Relaxed surfaces of Ni8BeGe3 (Pm)

Miller indices refer to the conventional cell with roughly a = 5.0 Å, b = 3.7 Å, c = 7.2 Å, beta = 89.7°. A slab's termination, or an adsorbate's site, needn't be the most stable one. Unless it was free, the lattice is the bulk crystal's, which may come from another functional.

A (001) slab (2 Be, 6 Ge and 16 Ni atoms), relaxed in r2SCAN with the first 8 atoms held:
24
Lattice="3.7075 0 0 0 4.9702 0 0 0 27.3226" pbc="T T F"
Ni 0 2.263 11.539
Ni 0 4.756 12.111
Ge 1.854 1.073 12.811
Ni 1.854 3.375 13.179
Ni 0 1.687 14.144
Ge 0 3.998 14.478
Ni 1.854 0.358 15.191
Ni 1.854 2.777 15.693
Ni 0 1.679 7.223
Ge 0 4.083 7.222
Ni 1.854 0.376 8.102
Ni 1.854 2.845 8.383
Be 0 1.626 9.335
Ni 0 4.305 9.578
Ni 1.854 0.907 10.442
Ge 1.854 3.475 10.722
Be 0 1.642 16.47
Ni 0 4.402 16.74
Ni 1.854 0.982 17.611
Ge 1.854 3.491 17.892
Ni 0 2.219 18.916
Ni 0 4.738 19.176
Ge 1.854 0.994 20.071
Ni 1.854 3.399 20.163

A (210) slab (5 Be, 15 Ge and 40 Ni atoms), relaxed in r2SCAN with the first 18 atoms held:
60
Lattice="7.1542 0 0 -0.0217 8.9266 0 0 0 22.9097" pbc="T T F"
Ni 5.659 0.115 9.693
Ge 4.321 2.335 9.711
Ni 5.077 4.582 9.688
Ge 6.343 6.788 9.727
Ge 0.868 3.623 11.118
Ni 2.079 5.846 11.132
Ni 1.588 1.344 11.189
Be 2.795 8.049 11.175
Ni 0.525 7.989 11.265
Ni 3.141 3.431 11.406
Ni 6.721 5.507 11.638
Ni 3.98 1.007 11.693
Ge 6.364 0.941 11.791
Ni 5.659 3.195 11.757
Ge 4.321 5.415 11.775
Ni 5.077 7.662 11.752
Ge 0.868 6.703 13.183
Ni 2.079 8.926 13.196
Ge 0.841 6.378 6.944
Ni 1.561 4.099 7.189
Ni 2.065 8.588 7.183
Ni 0.601 1.742 7.264
Be 2.844 1.854 7.273
Ge 6.3 3.614 7.405
Ni 3.102 6.097 7.433
Ge 4.375 8.099 7.466
Ni 6.726 8.264 7.532
Ni 5.64 5.914 7.629
Ni 5.127 1.464 7.66
Ni 3.938 3.779 7.665
Ge 0.849 0.502 9.132
Ni 2.057 2.766 9.126
Ni 0.466 4.889 9.177
Be 2.774 4.936 9.219
Ni 1.581 7.158 9.162
Ni 3.179 0.331 9.301
Ni 6.686 2.479 9.537
Ni 3.986 6.874 9.62
Be 2.846 2.191 13.297
Ni 1.61 4.411 13.251
Ni 0.58 2.103 13.361
Ni 3.143 6.533 13.425
Ni 6.776 8.626 13.728
Ni 5.123 1.844 13.813
Ge 6.384 4.047 13.804
Ni 3.987 4.099 13.758
Ni 5.666 6.314 13.808
Ge 4.36 8.538 13.778
Ni 2.089 3.1 15.249
Ni 0.522 5.217 15.34
Be 2.776 5.344 15.255
Ni 1.582 7.513 15.295
Ni 3.198 0.773 15.379
Ge 0.891 0.917 15.455
Ni 4.059 7.226 15.633
Ni 6.713 2.831 15.686
Ni 5.683 0.416 15.802
Ni 5.119 4.927 15.768
Ge 4.355 2.705 15.972
Ge 6.397 7.071 16.053

A (100) slab (3 Be, 9 Ge and 24 Ni atoms), relaxed in r2SCAN with the first 14 atoms held:
36
Lattice="3.7075 0 0 0 7.1542 0 0 0 28.3321" pbc="T T F"
Ni 0 1.495 11.402
Ni 1.854 5.567 11.96
Ni 1.854 3.174 12.567
Ge 1.854 0.79 12.685
Be 0 4.337 13.186
Ni 0 6.608 13.294
Ni 0 2.056 13.881
Ni 1.854 5.054 14.377
Ni 1.854 0.412 14.986
Ge 1.854 2.811 15.152
Ge 0 6.264 15.603
Ni 0 3.991 15.949
Ni 0 1.473 16.372
Ni 1.854 5.545 16.93
Ni 1.854 5.587 7.228
Ge 1.854 0.821 7.527
Ni 1.854 3.221 7.796
Be 0 4.427 8.244
Ni 0 6.669 8.36
Ni 0 1.997 8.839
Ni 1.854 5.069 9.484
Ni 1.854 0.455 9.944
Ge 1.854 2.808 10.185
Ge 0 6.312 10.65
Ni 0 4.015 10.996
Ni 1.854 3.137 17.542
Ge 1.854 0.769 17.671
Be 0 4.287 18.119
Ni 0 6.562 18.304
Ni 0 1.996 18.821
Ni 1.854 5.052 19.328
Ni 1.854 0.289 19.927
Ni 0 3.912 20.335
Ge 1.854 2.617 20.538
Ge 0 6.189 20.695
Ni 0 1.331 21.159

A (013) slab (6 Be, 18 Ge and 48 Ni atoms), relaxed in r2SCAN with the first 24 atoms held:
72
Lattice="4.9702 0 0 0.0312 13.2246 0 0 0 24.4935" pbc="T T F"
Ni 2.294 5.871 11.001
Be 1.589 1.52 11.091
Ni 0.975 3.71 11.069
Ge 1.104 8.118 11.068
Ni 0.389 12.523 11.064
Ni 1.718 10.398 11.186
Ni 4.354 1.701 11.372
Ge 3.561 3.9 11.364
Ni 3.406 8.317 11.377
Ni 4.787 6.18 11.482
Ge 4.029 10.578 11.467
Ni 2.808 12.795 11.487
Ni 2.294 2.753 13.007
Ni 0.975 0.592 13.074
Ge 1.104 4.999 13.073
Ni 0.389 9.405 13.07
Be 1.62 11.627 13.097
Ni 1.718 7.28 13.192
Ge 3.561 0.782 13.37
Ni 3.406 5.198 13.383
Ni 4.385 11.807 13.377
Ni 4.787 3.062 13.488
Ge 4.029 7.46 13.472
Ni 2.808 9.677 13.492
Ge 1.027 1.103 6.98
Ge 3.504 10.148 7.131
Ni 0.368 5.584 7.24
Ni 0.918 9.922 7.194
Ni 2.3 12.18 7.206
Ni 1.669 3.401 7.251
Ge 4.026 3.647 7.25
Be 1.605 7.704 7.261
Ni 3.398 1.346 7.359
Ni 4.288 7.888 7.373
Ni 2.768 5.735 7.51
Ni 4.752 12.398 7.464
Ni 0.319 2.435 9.05
Ni 2.34 9.015 8.995
Be 1.586 4.637 9.109
Ni 0.935 6.819 9.142
Ge 1.088 11.276 9.088
Ni 1.7 0.339 9.213
Ge 3.518 6.997 9.344
Ge 4.019 0.467 9.431
Ni 4.32 4.778 9.361
Ni 4.804 9.273 9.449
Ni 3.43 11.402 9.37
Ni 2.767 2.687 9.453
Ni 2.338 12.873 15.036
Ge 1.074 1.873 15.114
Ni 0.392 6.308 15.099
Be 1.66 8.548 15.115
Ni 1.016 10.739 15.085
Ni 1.723 4.16 15.157
Ni 3.404 2.026 15.362
Ni 4.393 8.67 15.352
Ge 3.581 10.882 15.386
Ge 4.05 4.326 15.455
Ni 2.796 6.577 15.502
Ni 4.861 13.122 15.505
Be 1.536 5.391 17.011
Ni 2.305 9.79 17.029
Ni 0.41 3.228 17.064
Ni 1.018 7.666 17.053
Ni 1.696 1.011 17.186
Ni 2.82 3.454 17.3
Ni 4.306 5.606 17.329
Ni 4.81 9.971 17.306
Ge 1.096 11.924 17.322
Ni 3.447 12.239 17.336
Ge 3.512 7.818 17.467
Ge 4.067 1.31 17.593

A (10-1) slab (3 Be, 9 Ge and 24 Ni atoms), relaxed in r2SCAN with the first 12 atoms held:
36
Lattice="3.7075 0 0 0 8.7289 0 0 0 25.4533" pbc="T T F"
Ge 1.854 0.294 11.063
Ni 0 7.228 11.305
Ni 1.854 2.579 11.704
Ni 0 4.473 11.698
Ge 1.854 5.918 11.959
Ni 0 0.81 12.391
Ni 1.854 7.945 13.219
Ge 0 2.876 13.401
Ni 1.854 4.297 13.635
Ni 0 6.278 13.662
Ni 1.854 1.529 14.082
Be 0 8.549 14.39
Ge 1.854 3.176 7.086
Ni 0 1.515 7.422
Ge 1.854 0.082 7.507
Ni 0 7.489 7.672
Ni 1.854 5.443 7.782
Ni 0 3.675 8.448
Ni 1.854 2.005 9.192
Ge 0 5.818 9.278
Ni 1.854 7.314 9.453
Ni 0 0.395 9.596
Ni 1.854 4.364 10.05
Be 0 2.623 10.376
Ge 1.854 6.178 15.095
Ni 0 4.386 15.364
Ni 1.854 8.482 15.753
Ni 0 1.436 15.893
Ge 1.854 2.939 16.127
Ni 0 6.854 16.312
Ni 1.854 5.043 17.146
Ni 0 3.323 17.615
Ni 1.854 1.285 17.718
Ni 1.854 7.291 17.917
Ge 0 8.702 17.927
Be 0 5.595 18.06

A (012) slab (4 Be, 12 Ge and 32 Ni atoms), relaxed in r2SCAN with the first 19 atoms held:
48
Lattice="4.9702 0 0 0.0312 10.3035 0 0 0 24.1109" pbc="T T F"
Ni 1.687 3.042 10.098
Ge 3.998 3.274 10.338
Ge 1.073 0.782 10.425
Ni 3.375 1.038 10.69
Ni 2.294 8.869 10.798
Ni 4.787 9.266 11.209
Ni 0.975 6.763 11.284
Ge 3.561 7.007 11.537
Be 1.589 4.619 11.732
Ni 4.354 4.851 11.972
Ni 0.358 2.435 12.138
Ni 2.777 2.784 12.5
Ni 1.687 0.374 12.672
Ge 3.998 0.606 12.912
Ge 1.104 8.418 13
Ni 3.406 8.673 13.264
Ni 2.294 6.201 13.372
Ni 4.787 6.598 13.783
Ni 0.975 4.095 13.859
Ni 0.336 7.677 7.332
Ni 1.626 5.611 7.621
Ge 3.961 5.868 7.629
Ni 2.702 7.878 7.571
Ge 1.004 3.355 7.745
Ni 3.376 3.662 8.123
Ni 2.274 1.353 8.385
Ge 3.637 9.738 8.598
Ni 4.733 1.602 8.654
Ni 1.035 9.458 8.732
Be 1.518 7.247 9.23
Ni 4.275 7.558 9.448
Ni 0.303 5.107 9.586
Ni 2.756 5.427 9.917
Ge 3.544 4.312 14.103
Be 1.631 1.992 14.289
Ni 4.364 2.148 14.521
Ni 0.398 10.041 14.68
Ni 2.778 0.157 14.995
Ni 1.636 7.966 15.308
Ge 3.979 8.194 15.587
Ge 0.993 5.731 15.805
Ni 3.342 5.97 15.757
Ni 2.236 3.645 15.946
Ni 4.726 3.825 16.182
Ni 0.98 1.596 16.347
Be 1.605 9.822 16.597
Ge 3.409 1.81 16.775
Ni 4.414 10.035 16.873
